Relaxed point defects in FeGa3Ni8 (P4/mmm)

Each is one defect in a periodic cell, named by the atoms that it adds and removes. Nearby atoms may have rearranged, and its site needn't be the most stable one. Unless it was free, the lattice is the bulk crystal's, which may come from another functional.

One interstitial H atom (Fe8Ga24HNi64, net moment 40.6 μB), relaxed in r2SCAN with the lattice free:
97
Lattice="7.0844 0 0 7.0844 7.0844 0 -17.7109 -17.7109 21.5129" pbc="T T T"
Ni 1.77 1.767 1.84
Ni 5.312 1.767 1.839
Ni 5.312 5.309 1.84
Ni 8.855 5.309 1.839
Ga -0.001 -0.004 1.962
Ga 3.541 -0.004 1.962
Ga 3.541 3.538 1.962
Ga 7.084 3.538 1.962
Ni -0.001 -1.775 3.674
Ni 3.541 -1.775 3.674
Ni 1.77 -0.004 3.674
Ni 5.312 -0.004 3.674
Ni 3.542 1.767 3.674
Ni 7.083 1.767 3.674
Ni 5.312 3.538 3.674
Ni 8.855 3.539 3.674
Ga -3.544 -3.547 5.443
Ga 0 -3.547 5.443
Ni -1.772 -1.775 5.431
Ni 1.77 -1.775 5.434
Ga 0 -0.003 5.443
Ga 3.541 -0.003 5.443
Ni 1.77 1.767 5.434
Ni 5.312 1.767 5.434
Ni -3.54 -5.317 7.204
Ni -0.004 -5.317 7.204
Ni -1.772 -3.545 7.2
Ni 1.77 -3.543 7.204
Ni -0.002 -1.775 7.2
Ni 3.543 -1.775 7.2
Ni 1.77 -0.007 7.204
Ni 5.312 -0.005 7.2
Ni -5.314 -5.317 8.947
Ga -7.092 -7.095 8.972
Ga -3.536 -7.095 8.972
Ni -1.772 -5.317 8.972
Ga -3.536 -3.539 8.972
Ga -0.008 -3.539 8.972
Ni -1.772 -1.775 8.971
Ni 1.77 -1.775 8.972
Ni -5.314 -7.118 10.752
Ni -1.772 -7.095 10.752
H -5.314 -5.317 10.752
Ni -3.513 -5.317 10.752
Ni -0.031 -5.317 10.752
Ni -1.772 -3.54 10.752
Ni 1.77 -3.516 10.752
Ni -0.007 -1.775 10.752
Ni 3.548 -1.775 10.752
Ni -8.856 -8.859 12.534
Ni -5.314 -8.859 12.533
Ga -7.092 -7.095 12.532
Ga -3.536 -7.095 12.532
Ni -1.772 -5.317 12.533
Ga -3.536 -3.539 12.532
Ga -0.008 -3.539 12.532
Ni -5.314 -5.317 12.558
Ni -8.856 -10.629 14.305
Ni -5.314 -10.627 14.301
Ni -7.087 -8.859 14.305
Ni -3.541 -8.859 14.305
Ni -5.314 -7.091 14.301
Ni -1.772 -7.09 14.305
Ni -3.54 -5.317 14.301
Ni -0.004 -5.317 14.301
Ni -12.398 -12.402 16.07
Ni -8.856 -12.402 16.07
Ga -10.628 -10.631 16.062
Ga -7.084 -10.631 16.062
Ni -8.856 -8.859 16.074
Ni -5.314 -8.859 16.07
Ga -7.084 -7.087 16.062
Ga -3.544 -7.087 16.062
Ni -12.398 -14.173 17.83
Ni -8.856 -14.172 17.831
Ni -10.627 -12.402 17.83
Ni -7.086 -12.402 17.83
Ni -8.856 -10.631 17.831
Ni -5.314 -10.63 17.83
Ni -7.085 -8.859 17.831
Ni -3.543 -8.859 17.831
Ga -14.169 -14.173 19.543
Ga -10.628 -14.173 19.543
Ga -10.628 -10.631 19.543
Ga -7.085 -10.631 19.543
Ni -15.941 -15.944 19.665
Ni -12.398 -15.944 19.666
Ni -12.398 -12.402 19.665
Ni -8.856 -12.402 19.666
Fe -14.17 -15.944 21.509
Fe -10.627 -15.944 21.509
Fe -12.398 -14.173 21.509
Fe -8.856 -14.173 21.509
Fe -10.627 -12.402 21.509
Fe -7.085 -12.402 21.509
Fe -8.856 -10.63 21.509
Fe -5.314 -10.63 21.509
